Relaxed structures from a DFT study of interstitial H near the interface of Si3N4 on the polar faces of GaN

They can include metastable forms and reference structures, such as a clean host or a free molecule. Learned potentials proposed many of the starting structures, and made any amorphous part.

A periodic cell (Ga75H22N146Si50, charge -1), relaxed in r2SCAN:
293
Lattice="11.4786 0 0 -0.4415 11.4701 0 -0.2932 -0.2245 23.9293" pbc="T T T"
H 7.478 10.323 0.069
N 0.051 6.652 0.575
N 6.168 4.985 0.747
N 3.858 2.75 0.8
N 9.241 4.43 0.775
N 2.164 8.893 0.844
N 4.307 11.124 0.766
N 1.671 0.471 0.88
N 7.002 1.997 0.881
N 0.803 3.58 0.864
N 3.075 5.804 0.881
N 5.273 8.102 0.886
N 10.52 9.67 0.871
N 10.09 1.251 0.986
N 8.318 7.377 0.958
N 7.441 10.417 1.072
Ga 6.54 0.289 1.441
Ga 3.381 0.94 1.431
Ga 8.707 2.55 1.404
Ga 5.692 3.202 1.415
Ga 4.788 6.269 1.381
Ga 1.803 7.058 1.375
Ga 10.15 7.849 1.382
Ga 0.84 10.216 1.417
Ga 0.428 1.723 1.475
Ga 2.612 4.106 1.464
Ga 11.002 4.893 1.466
Ga 7.862 5.581 1.48
Ga 3.925 9.369 1.48
Ga 6.998 8.628 1.573
Ga 9.22 10.939 1.568
N 10.118 7.857 3.349
N 6.542 0.205 3.418
N 3.482 0.969 3.4
N 0.376 1.765 3.434
N 8.784 2.539 3.395
N 5.651 3.282 3.388
N 2.583 4.02 3.415
N 10.988 4.844 3.386
N 7.885 5.569 3.406
N 4.831 6.332 3.373
N 1.704 7.108 3.365
N 3.917 9.382 3.407
N 0.818 10.142 3.395
N 7.005 8.626 3.483
N 9.22 10.926 3.481
Ga 1.702 0.466 4.022
Ga 6.998 2.009 3.992
Ga 3.906 2.751 4.038
Ga 0.827 3.535 4.044
Ga 9.221 4.301 4.033
Ga 6.109 5.047 4.029
Ga 3.043 5.823 3.977
Ga -0.036 6.615 4.042
Ga 8.356 7.353 4.036
Ga 2.135 8.879 4.028
Ga 10.097 1.265 4.065
Ga 5.231 8.094 4.056
Ga 10.555 9.639 4.05
Ga 7.433 10.431 4.072
Ga 4.349 11.176 4.054
N 3.03 5.816 5.949
N 1.697 0.465 5.991
N 10.099 1.239 6.017
N 7.001 1.996 5.964
N 3.903 2.754 5.991
N 0.82 3.528 5.992
N 9.222 4.297 5.978
N 6.119 5.046 5.973
N -0.059 6.595 5.986
N 8.348 7.359 5.978
N 5.229 8.106 5.994
N 2.138 8.886 5.979
N 10.543 9.65 5.994
N 7.446 10.422 6.011
N 4.343 11.172 6.003
Ga 6.552 0.221 6.625
Ga 3.454 0.977 6.636
Ga 8.759 2.509 6.609
Ga 5.672 3.258 6.604
Ga 2.587 4.039 6.616
Ga 10.989 4.803 6.619
Ga 7.884 5.57 6.582
Ga 4.787 6.312 6.604
Ga 1.722 7.096 6.599
Ga 10.108 7.881 6.631
Ga 7.003 8.629 6.598
Ga 3.901 9.383 6.614
Ga 0.823 10.159 6.649
Ga 9.219 10.919 6.637
Ga 0.391 1.745 6.651
N 7.878 5.576 8.514
N 4.789 6.297 8.549
N 1.717 7.094 8.537
N 6.999 8.631 8.535
N 6.544 0.201 8.579
N 3.45 0.976 8.587
N 0.394 1.737 8.617
N 8.757 2.506 8.559
N 5.666 3.247 8.552
N 2.581 4.028 8.571
N 10.996 4.798 8.565
N 10.109 7.908 8.574
N 3.896 9.366 8.551
N 0.822 10.155 8.611
N 9.216 10.913 8.592
Ga 9.205 4.312 9.137
Ga 8.334 7.359 9.139
Ga 5.235 8.091 9.143
Ga 10.088 1.234 9.203
Ga 6.989 1.988 9.196
Ga 3.9 2.758 9.226
Ga 6.128 5.025 9.163
Ga 3.014 5.811 9.202
Ga -0.051 6.608 9.153
Ga 2.14 8.861 9.223
Ga 7.443 10.403 9.199
Ga 4.316 11.147 9.188
Ga 1.712 0.451 9.293
Ga 0.837 3.523 9.257
Ga 10.548 9.684 9.3
N 8.342 7.376 11.048
N 10.062 1.245 11.137
N 9.194 4.348 11.054
N 6.14 4.987 11.107
N 3.002 5.811 11.14
N -0.066 6.637 11.066
N 5.248 8.055 11.07
N 4.273 11.096 11.118
N 6.988 1.964 11.156
N 3.896 2.76 11.174
N 0.826 3.533 11.249
N 2.15 8.824 11.167
N 7.428 10.397 11.159
N 1.716 0.433 11.263
N 10.553 9.743 11.323
Ga 6.475 0.159 11.716
Ga 8.77 2.568 11.684
Ga 10.954 4.87 11.662
Ga 7.866 5.622 11.727
Ga 4.796 6.262 11.691
Ga 10.086 7.901 11.746
Ga 6.998 8.591 11.706
Ga 3.93 9.284 11.749
Ga 5.667 3.221 11.778
Ga 1.666 7.05 11.819
Ga 3.485 0.967 11.874
Ga 0.349 1.713 11.852
Ga 2.606 4.06 11.919
Ga 9.125 11.002 11.876
Ga 0.936 10.102 11.989
H 3.731 1.121 13.439
H 0.199 1.516 13.385
N 6.111 0.006 13.544
N 8.936 2.949 13.527
N 10.777 5.196 13.589
N 8.069 5.759 13.644
N 5.029 6.113 13.572
N 9.975 7.814 13.637
N 6.986 8.283 13.589
N 1.373 7.119 13.737
N 4.066 8.673 13.717
N 2.965 4.308 13.774
N 9.028 -0.023 13.902
N 5.597 3.141 13.858
N 1.617 9.802 13.879
H -0.02 4.538 14.002
H 6.57 3.398 14.067
Si 9.141 4.557 14.088
H 4.251 9.608 14.113
Si 8.384 7.404 14.16
Si 5.496 7.615 14.184
Si 4.569 4.669 14.332
Si -0.246 6.832 14.279
H 0.492 2.668 14.406
Si 2.387 8.318 14.448
H 9.344 10.951 14.442
Si 5.633 1.339 14.581
Si 6.97 11.158 14.61
Si 8.857 1.7 14.672
N 0.585 3.401 15.113
Si 2.195 3.937 15.247
Si 0.941 10.568 15.171
N 7.29 1.363 15.271
N 1.579 0.774 15.427
N 10.7 10.609 15.516
N 10.16 1.815 15.81
N 3.391 2.76 15.796
N 9.209 4.273 15.751
N 4.67 0.472 15.873
N 5.67 7.65 15.891
N 8.425 7.801 15.868
N 6.593 10.16 15.916
N 4.721 4.876 16.048
N -0.447 6.757 16.02
Si -0.051 0.76 16.141
Si 10.658 3.44 16.143
N 2.795 8.038 16.117
Si 3.044 1.199 16.235
H 9.019 5.038 16.387
N 1.959 5.292 16.362
Si 7.015 8.566 16.451
N 1.256 9.955 16.797
Si 4.563 3.382 16.927
Si 9.716 7.479 16.946
Si 4.348 7.947 16.872
Si 5.261 10.867 16.898
H 6.457 2.091 17.046
Si 0.509 5.778 17.137
Si -0.404 10.112 17.147
Si 3.455 5.435 17.173
N 4.208 9.598 17.478
N -0.344 4.232 17.559
Si 2.485 9.165 17.571
N 5.703 2.389 17.665
N -0.087 0.245 17.818
N 2.587 1.388 17.875
N 10.24 8.885 17.877
H 6.765 5.795 17.991
N 6.789 0.119 18.147
H 8.878 2.192 18.119
N 3.515 4.031 18.121
N 3.989 6.765 18.076
N 9.283 6.334 18.162
N 7.05 8.755 18.154
H 2.031 0.653 18.287
N 0.525 6.804 18.561
N 9.7 2.203 18.718
Si 7.341 10.372 18.843
Si 2.774 2.761 18.899
Si 10.126 3.903 18.967
Si 7.828 5.766 19.007
Si 10.398 0.706 19.117
Si 5.804 1.29 19.116
N 2.055 8.906 19.313
N 8.98 10.724 19.342
Si 10.509 6.495 19.381
N 8.473 4.267 19.515
Si 10.084 9.325 19.58
Si 6.506 8.117 19.739
Si 4.185 6.348 19.82
N 4.936 -0.123 19.919
Si 1.508 7.346 19.922
N 4.029 2.288 19.97
N 1.474 3.132 19.958
N 10.989 4.961 20.052
N 5.211 5.078 20.13
N 2.469 5.968 20.248
N 4.866 7.998 20.246
N 6.431 2.404 20.321
N 7.473 6.846 20.327
N 9.872 7.809 20.306
N 6.687 9.769 20.318
N 2.158 0.393 20.473
N -0.069 9.987 20.541
Si 5.063 3.512 20.626
Si 1.189 4.729 20.612
Si 1.703 10.132 20.567
N 10.98 1.189 20.74
Si 7.86 3.162 20.748
Si 3.809 0.78 20.761
Si 4.766 9.748 20.783
Si 1.153 1.705 20.95
H -0.425 10.844 20.971
Si 8.681 7.385 21.493
Si 9.504 1.722 21.603
N 0.65 7.439 21.582
H 0.075 8.279 21.566
N 3.11 9.896 21.687
Si 7.262 10.107 21.927
N 8.816 0.091 22.153
H 9.233 11.008 22.21
N 4.632 3.621 22.347
N 7.494 4.066 22.264
N 0.803 4.862 22.337
N 4.089 0.964 22.439
N 9.559 6.042 22.399
N 8.178 8.738 22.374
N 5.537 10.195 22.386
N 1.698 2.32 22.495
H 5.79 6.09 22.54
N 10.209 3.039 22.603
Si -0.152 6.261 22.666
Si 9.041 4.4 22.936
Si 5.918 4.662 22.892
Si 4.047 10.855 22.934
Si 3.494 2.454 22.991
Si 0.435 3.358 23.06
H 5.039 7.942 23.796
H 1.916 8.674 23.75
H 10.094 9.46 23.785
H 9.728 0.922 23.906
H 7.972 7.318 23.876

A periodic cell (Ga75H22N146Si50, net moment 1 μB), relaxed in r2SCAN:
293
Lattice="11.4786 0 0 -0.4415 11.4701 0 -0.2932 -0.2245 23.9293" pbc="T T T"
H 7.335 10.343 0.07
N 0.004 6.623 0.545
N 9.154 4.395 0.701
N 6.937 1.973 0.833
N 3.781 2.718 0.815
N 0.721 3.54 0.82
N 6.095 4.982 0.754
N 2.115 8.87 0.836
N 10.47 9.652 0.843
N 4.266 11.102 0.78
N 1.628 0.442 0.867
N 3.016 5.779 0.868
N 8.267 7.361 0.924
N 5.217 8.083 0.891
N 10.033 1.215 0.955
N 7.378 10.396 1.076
Ga 10.101 7.834 1.347
Ga 3.322 0.904 1.448
Ga 0.373 1.685 1.447
Ga 8.734 2.552 1.391
Ga 5.573 3.232 1.426
Ga 2.52 4.089 1.45
Ga 10.933 4.87 1.414
Ga 7.817 5.573 1.448
Ga 4.71 6.27 1.406
Ga 1.744 7.036 1.366
Ga 0.784 10.19 1.403
Ga 6.461 0.201 1.493
Ga 3.867 9.341 1.487
Ga 9.169 10.905 1.543
Ga 6.951 8.598 1.566
N 8.72 2.521 3.349
N 10.936 4.823 3.343
N 10.076 7.84 3.321
N 6.499 0.211 3.419
N 3.438 0.95 3.405
N 0.326 1.745 3.41
N 5.619 3.253 3.359
N 2.535 4.002 3.4
N 7.841 5.554 3.376
N 4.782 6.314 3.379
N 1.662 7.091 3.355
N 3.877 9.367 3.41
N 0.777 10.124 3.383
N 6.961 8.61 3.475
N 9.174 10.905 3.461
Ga 1.651 0.447 4.019
Ga 10.054 1.24 4.045
Ga 6.959 2.001 4.026
Ga 3.855 2.734 4.034
Ga 0.776 3.516 4.027
Ga 9.177 4.29 4.013
Ga 6.073 5.036 4.02
Ga 2.992 5.805 3.98
Ga -0.082 6.595 4.02
Ga 8.32 7.338 4.023
Ga 2.09 8.862 4.028
Ga 10.514 9.619 4.037
Ga 5.191 8.079 4.062
Ga 7.4 10.41 4.07
Ga 4.298 11.159 4.067
N 3 5.802 5.945
N 1.667 0.453 5.985
N 10.065 1.229 5.996
N 6.973 1.987 5.968
N 3.877 2.743 5.98
N 0.789 3.514 5.975
N 9.193 4.281 5.954
N 6.091 5.029 5.958
N -0.088 6.579 5.967
N 8.32 7.345 5.964
N 5.201 8.092 5.994
N 2.109 8.874 5.975
N 10.513 9.638 5.981
N 7.414 10.412 6.002
N 4.316 11.16 6.005
Ga 6.525 0.206 6.633
Ga 3.423 0.966 6.638
Ga 0.361 1.733 6.644
Ga 8.738 2.499 6.612
Ga 5.641 3.25 6.613
Ga 2.556 4.026 6.613
Ga 10.961 4.791 6.609
Ga 7.859 5.557 6.575
Ga 4.76 6.298 6.603
Ga 1.692 7.082 6.596
Ga 10.082 7.867 6.622
Ga 6.977 8.615 6.596
Ga 3.872 9.368 6.62
Ga 0.794 10.147 6.647
Ga 9.192 10.907 6.63
N 7.865 5.567 8.505
N 4.778 6.288 8.546
N 1.708 7.085 8.534
N 6.986 8.623 8.531
N 6.53 0.194 8.58
N 3.435 0.968 8.587
N 0.379 1.729 8.61
N 8.743 2.501 8.554
N 5.65 3.241 8.553
N 2.567 4.018 8.565
N 10.982 4.79 8.553
N 10.098 7.899 8.564
N 3.883 9.357 8.553
N 0.809 10.147 8.608
N 9.202 10.908 8.583
Ga 9.194 4.307 9.136
Ga -0.061 6.599 9.147
Ga 8.324 7.351 9.133
Ga 5.223 8.081 9.147
Ga 10.075 1.227 9.203
Ga 6.977 1.981 9.199
Ga 3.884 2.75 9.231
Ga 6.117 5.019 9.167
Ga 3.005 5.8 9.203
Ga 2.128 8.853 9.225
Ga 7.432 10.395 9.197
Ga 4.302 11.139 9.193
Ga 1.697 0.443 9.297
Ga 0.825 3.515 9.254
Ga 10.536 9.678 9.294
N 8.347 7.375 11.042
N 10.061 1.244 11.136
N 9.197 4.348 11.052
N 6.143 4.984 11.111
N 3.011 5.802 11.143
N -0.055 6.634 11.061
N 5.25 8.048 11.076
N 4.273 11.091 11.123
N 6.989 1.961 11.156
N 3.895 2.755 11.178
N 0.831 3.529 11.245
N 2.154 8.823 11.17
N 7.429 10.395 11.156
N 1.715 0.428 11.272
N 10.556 9.742 11.317
Ga 6.476 0.155 11.716
Ga 8.77 2.57 11.685
Ga 10.961 4.868 11.657
Ga 7.871 5.624 11.729
Ga 4.801 6.256 11.706
Ga 10.096 7.897 11.733
Ga 7.003 8.589 11.704
Ga 5.667 3.217 11.779
Ga 1.681 7.047 11.815
Ga 3.935 9.279 11.758
Ga 3.486 0.962 11.879
Ga 0.348 1.713 11.855
Ga 2.611 4.055 11.929
Ga 9.127 11 11.871
Ga 0.94 10.095 11.998
H 3.756 1.121 13.446
H 0.194 1.539 13.39
N 6.122 -0.001 13.547
N 8.936 2.961 13.527
N 10.805 5.197 13.586
N 8.096 5.78 13.642
N 5.047 6.109 13.592
N 10.017 7.817 13.626
N 7.01 8.291 13.59
N 1.423 7.11 13.736
N 4.094 8.669 13.736
N 2.987 4.291 13.791
N 9.044 -0.018 13.904
N 5.611 3.135 13.859
N 1.642 9.791 13.903
H 0.003 4.536 14
H 6.588 3.385 14.062
Si 9.16 4.569 14.082
H 4.284 9.608 14.121
Si 8.422 7.425 14.151
Si 5.529 7.612 14.195
Si 4.595 4.657 14.347
Si -0.199 6.834 14.26
H 0.504 2.688 14.422
H 9.357 10.959 14.442
Si 2.423 8.31 14.469
Si 5.644 1.335 14.578
Si 6.986 11.164 14.609
Si 8.864 1.71 14.672
N 0.604 3.408 15.142
Si 0.978 10.586 15.184
N 7.298 1.368 15.269
Si 2.221 3.926 15.265
N 1.603 0.797 15.413
N 10.742 10.622 15.549
N 9.226 4.303 15.746
N 10.166 1.83 15.804
N 3.419 2.759 15.833
N 4.695 0.471 15.891
N 5.724 7.654 15.903
N 8.491 7.863 15.854
N 6.618 10.175 15.925
N -0.359 6.794 16.004
Si -0.033 0.791 16.134
N 4.76 4.854 16.071
Si 3.066 1.192 16.242
Si 10.657 3.451 16.154
N 2.841 8.027 16.159
H 9.076 5.099 16.354
N 2.002 5.27 16.398
Si 7.064 8.592 16.45
N 1.331 10.019 16.829
Si 9.83 7.581 16.888
Si 4.409 7.939 16.9
Si 5.297 10.874 16.913
Si 4.597 3.361 16.961
H 6.469 2.058 17.056
Si 0.542 5.769 17.141
Si 3.502 5.414 17.195
Si -0.33 10.184 17.189
N 4.265 9.589 17.512
N -0.358 4.249 17.569
Si 2.534 9.171 17.584
N 5.747 2.378 17.704
N -0.07 0.319 17.83
H 6.829 6.04 17.82
N 2.614 1.377 17.88
N 10.347 8.924 17.893
N 9.411 6.439 18.083
N 4.107 6.716 18.105
N 6.855 0.13 18.162
N 3.571 4.022 18.183
N 7.095 8.779 18.159
H 2.079 0.635 18.304
H 8.708 2.209 18.403
N 0.62 6.758 18.586
N 9.655 2.244 18.767
Si 7.934 5.996 18.79
Si 2.734 2.753 18.894
Si 7.391 10.383 18.868
Si 10.07 3.92 18.965
Si 10.395 0.741 19.141
Si 5.921 1.288 19.148
N 8.37 4.433 19.336
N 2.111 8.87 19.32
N 9.019 10.725 19.349
Si 10.576 6.528 19.373
Si 10.128 9.334 19.597
Si 6.545 8.157 19.742
Si 4.307 6.31 19.835
N 1.388 3.095 19.912
Si 1.617 7.289 19.934
N 5.012 -0.069 19.957
N 10.938 4.972 20.048
N 3.866 2.281 20.074
N 5.442 4.922 20.192
N 7.513 6.859 20.239
N 2.591 5.899 20.277
N 9.895 7.809 20.301
N 4.932 7.958 20.281
N 6.719 9.786 20.344
N 6.405 2.486 20.365
Si 7.142 4.028 20.443
N 2.168 0.341 20.461
Si 1.148 4.677 20.597
N -0.03 9.936 20.575
Si 1.72 10.091 20.562
Si 4.906 3.377 20.74
Si 3.798 0.733 20.784
N 11.001 1.094 20.757
Si 4.836 9.76 20.821
Si 1.134 1.643 20.923
H -0.403 10.774 21.037
Si 8.696 7.37 21.476
H 0.137 8.222 21.518
Si 9.453 1.485 21.631
N 0.691 7.365 21.555
N 3.146 9.898 21.665
Si 7.359 10.148 21.968
N 7.344 4.3 22.193
N 8.665 0.125 22.276
N 0.765 4.801 22.313
N 4.493 3.635 22.402
N 9.547 6.002 22.352
N 8.152 8.671 22.379
N 5.553 10.169 22.425
N 4.081 0.952 22.471
N 1.632 2.269 22.478
N 10.09 2.992 22.521
H 5.465 6.147 22.574
Si -0.171 6.214 22.635
Si 8.962 4.37 22.833
Si 5.755 4.743 22.918
Si 4.055 10.827 22.943
Si 3.374 2.404 23.009
Si 0.328 3.3 23.009
H 6.652 1.689 23.739
H 1.873 8.648 23.743
H 7.925 7.346 23.841
H 4.979 7.925 23.801
H 10.038 9.476 23.756
H 9.632 0.81 23.876

A periodic cell (Ga75H22N146Si50, charge +1), relaxed in r2SCAN:
293
Lattice="11.4786 0 0 -0.4415 11.4701 0 -0.2932 -0.2245 23.9293" pbc="T T T"
H 7.371 10.251 0.034
N 0.02 6.628 0.548
N 9.176 4.404 0.666
N 6.959 1.973 0.808
N 3.806 2.717 0.826
N 0.707 3.533 0.801
N 6.106 4.982 0.769
N 2.136 8.867 0.841
N 10.495 9.647 0.844
N 4.292 11.095 0.765
N 1.646 0.442 0.851
N 10.048 1.217 0.915
N 3.027 5.774 0.857
N 8.282 7.358 0.93
N 5.232 8.075 0.896
N 7.406 10.389 1.035
Ga 8.668 2.517 1.366
Ga 5.656 3.17 1.421
Ga 10.934 4.869 1.421
Ga 4.719 6.259 1.427
Ga 1.766 7.035 1.38
Ga 10.119 7.836 1.368
Ga 0.809 10.191 1.412
Ga 6.519 0.268 1.452
Ga 3.344 0.898 1.451
Ga 0.386 1.674 1.457
Ga 2.546 4.084 1.456
Ga 7.829 5.559 1.463
Ga 3.891 9.346 1.49
Ga 9.187 10.904 1.535
Ga 6.961 8.604 1.575
N 10.947 4.823 3.34
N 10.087 7.839 3.327
N 6.517 0.192 3.409
N 3.452 0.945 3.402
N 0.342 1.741 3.407
N 8.752 2.518 3.351
N 5.624 3.258 3.376
N 2.539 3.999 3.398
N 7.856 5.548 3.38
N 4.79 6.312 3.388
N 1.673 7.088 3.358
N 3.889 9.365 3.409
N 0.79 10.124 3.384
N 9.189 10.907 3.447
N 6.975 8.605 3.475
Ga 1.669 0.445 4.025
Ga 10.065 1.243 4.047
Ga 6.974 1.993 3.998
Ga 3.872 2.732 4.032
Ga 0.784 3.513 4.03
Ga 9.189 4.278 4.016
Ga 6.081 5.027 4.027
Ga 3.001 5.801 3.99
Ga -0.07 6.593 4.026
Ga 8.33 7.332 4.03
Ga 2.104 8.862 4.031
Ga 10.525 9.623 4.039
Ga 5.201 8.078 4.065
Ga 7.41 10.411 4.067
Ga 4.324 11.158 4.061
N 1.675 0.453 5.987
N 10.076 1.226 5.998
N 6.982 1.984 5.958
N 3.881 2.742 5.981
N 0.794 3.513 5.976
N 9.201 4.281 5.959
N 6.1 5.032 5.966
N 3.006 5.801 5.95
N -0.08 6.578 5.97
N 8.328 7.344 5.967
N 5.209 8.093 5.996
N 2.116 8.873 5.978
N 10.522 9.638 5.982
N 7.426 10.409 6.002
N 4.324 11.16 6.004
Ga 6.535 0.208 6.624
Ga 3.432 0.966 6.636
Ga 0.368 1.731 6.646
Ga 8.742 2.496 6.606
Ga 5.651 3.246 6.603
Ga 2.562 4.023 6.613
Ga 10.966 4.79 6.611
Ga 7.866 5.556 6.577
Ga 4.767 6.298 6.604
Ga 1.698 7.083 6.598
Ga 10.089 7.868 6.622
Ga 6.984 8.615 6.595
Ga 3.88 9.37 6.618
Ga 0.802 10.148 6.648
Ga 9.2 10.907 6.63
N 7.869 5.568 8.509
N 4.777 6.29 8.549
N 1.708 7.087 8.538
N 6.988 8.622 8.532
N 6.533 0.195 8.578
N 3.436 0.97 8.589
N 0.382 1.728 8.615
N 8.746 2.5 8.554
N 5.653 3.24 8.552
N 2.568 4.019 8.568
N 10.984 4.791 8.558
N 10.101 7.9 8.566
N 3.885 9.357 8.555
N 0.813 10.151 8.615
N 9.206 10.908 8.586
Ga 9.194 4.305 9.133
Ga -0.059 6.601 9.148
Ga 8.327 7.353 9.132
Ga 5.226 8.082 9.143
Ga 10.076 1.229 9.2
Ga 6.979 1.981 9.193
Ga 3.887 2.753 9.225
Ga 6.118 5.02 9.158
Ga 3.005 5.801 9.2
Ga 2.13 8.855 9.225
Ga 7.434 10.395 9.189
Ga 4.305 11.141 9.182
Ga 1.701 0.447 9.3
Ga 0.825 3.515 9.25
Ga 10.538 9.678 9.29
N 8.347 7.379 11.046
N 10.06 1.247 11.138
N 9.194 4.347 11.054
N 6.14 4.989 11.106
N 3.004 5.802 11.144
N -0.058 6.635 11.066
N 5.247 8.051 11.078
N 4.267 11.094 11.117
N 6.985 1.961 11.159
N 3.891 2.762 11.181
N 0.824 3.53 11.246
N 2.148 8.827 11.178
N 7.428 10.393 11.152
N 1.719 0.437 11.294
N 10.555 9.744 11.323
Ga 10.956 4.868 11.649
Ga 6.474 0.151 11.701
Ga 8.766 2.569 11.684
Ga 7.867 5.626 11.714
Ga 4.796 6.257 11.694
Ga 10.096 7.899 11.733
Ga 7 8.591 11.701
Ga 3.932 9.282 11.75
Ga 5.667 3.226 11.771
Ga 1.678 7.048 11.814
Ga 3.498 0.971 11.864
Ga 0.341 1.719 11.858
Ga 2.597 4.057 11.922
Ga 9.123 11.002 11.856
Ga 0.933 10.1 11.994
H 0.169 1.554 13.399
N 6.092 -0.04 13.528
H 3.862 1.158 13.46
N 8.932 2.96 13.535
N 10.798 5.189 13.588
N 8.085 5.78 13.632
N 5.018 6.104 13.587
N 10.016 7.812 13.634
N 6.999 8.287 13.595
N 1.417 7.11 13.745
N 4.079 8.668 13.741
N 5.576 3.144 13.85
N 2.941 4.284 13.8
N 9.015 -0.007 13.906
N 1.623 9.798 13.922
H -0.009 4.528 13.996
H 6.547 3.388 14.079
Si 9.147 4.572 14.074
Si 8.415 7.418 14.14
H 4.279 9.61 14.113
Si 5.512 7.605 14.184
Si 4.557 4.654 14.335
Si -0.203 6.821 14.259
H 0.436 2.7 14.438
H 9.32 10.965 14.44
Si 5.564 1.314 14.518
Si 2.411 8.317 14.466
Si 6.952 11.167 14.592
Si 8.809 1.71 14.671
N 7.234 1.368 15.236
N 0.555 3.387 15.19
Si 0.958 10.599 15.194
Si 2.183 3.905 15.272
N 1.572 0.812 15.42
N 10.72 10.645 15.571
N 9.197 4.329 15.746
N 3.39 2.753 15.842
N 4.661 0.456 15.885
N 10.078 1.825 15.864
N 5.709 7.645 15.899
N 8.487 7.854 15.851
N 6.605 10.176 15.916
N -0.377 6.755 16.016
Si -0.065 0.825 16.119
N 4.722 4.858 16.063
Si 3.046 1.185 16.247
Si 10.588 3.442 16.171
N 2.817 8.035 16.168
H 9.035 5.123 16.35
N 1.958 5.234 16.427
Si 7.053 8.588 16.418
Si 4.578 3.363 16.948
Si 9.828 7.582 16.88
Si 4.396 7.938 16.893
N 1.317 10.059 16.862
Si 5.285 10.876 16.893
H 6.45 2.058 17.015
Si 3.476 5.41 17.193
Si 0.509 5.74 17.161
Si -0.348 10.216 17.197
N 4.264 9.589 17.514
Si 2.527 9.177 17.576
N 5.741 2.382 17.68
N 11.032 4.131 17.652
N -0.129 0.378 17.843
H 6.835 6.063 17.847
N 2.602 1.373 17.888
N 10.347 8.937 17.891
N 6.881 0.146 18.141
N 9.431 6.448 18.095
N 4.088 6.713 18.1
N 7.112 8.773 18.131
N 3.563 4.024 18.187
H 2.131 0.61 18.344
N 0.628 6.743 18.588
Si 7.956 6.032 18.798
Si 7.397 10.375 18.823
Si 2.734 2.752 18.892
Si 5.927 1.311 19.12
H 8.579 2.165 19.072
Si 10.05 3.94 19.096
Si 10.452 0.632 19.237
N 2.128 8.856 19.316
N 8.366 4.456 19.355
Si 10.596 6.531 19.382
N 9.029 10.681 19.422
N 9.516 2.161 19.481
Si 10.164 9.308 19.598
Si 6.536 8.156 19.704
Si 4.3 6.315 19.82
N 5.034 -0.053 19.928
N 1.393 3.084 19.939
Si 1.627 7.284 19.939
N 3.891 2.284 20.055
N 10.958 4.997 20.091
N 5.439 4.932 20.169
N 6.443 2.518 20.35
N 2.595 5.888 20.282
N 7.53 6.897 20.255
N 9.93 7.804 20.302
N 4.932 7.96 20.262
N 6.692 9.791 20.281
Si 7.085 4.12 20.438
N 2.213 0.328 20.453
Si 1.181 4.682 20.62
N 0.017 9.914 20.559
Si 1.768 10.077 20.557
Si 4.91 3.381 20.746
Si 3.836 0.741 20.777
Si 4.832 9.776 20.785
N 11.114 0.979 20.856
Si 1.223 1.627 20.961
H -0.357 10.689 21.112
Si 9.649 1.663 21.44
Si 8.727 7.441 21.471
H 0.18 8.235 21.529
N 0.718 7.37 21.564
N 3.192 9.901 21.655
Si 7.31 10.188 21.857
N 8.45 0.469 21.955
N 7.333 4.358 22.174
N 0.771 4.815 22.325
N 8.269 8.856 22.288
H 7.696 0.991 22.422
N 10.062 3.056 22.383
N 4.493 3.651 22.392
N 9.545 6.067 22.359
N 5.594 10.232 22.376
N 4.1 0.961 22.454
N 1.671 2.281 22.493
H 5.442 6.138 22.575
Si -0.155 6.239 22.661
Si 8.929 4.444 22.835
Si 3.421 2.407 23.038
Si 0.373 3.315 23.011
Si 5.748 4.744 22.955
Si 4.088 10.854 22.951
H 1.892 8.642 23.749
H 9.723 0.888 23.832
H 7.939 7.265 23.848
H 4.981 7.892 23.805
H 10.074 9.454 23.757
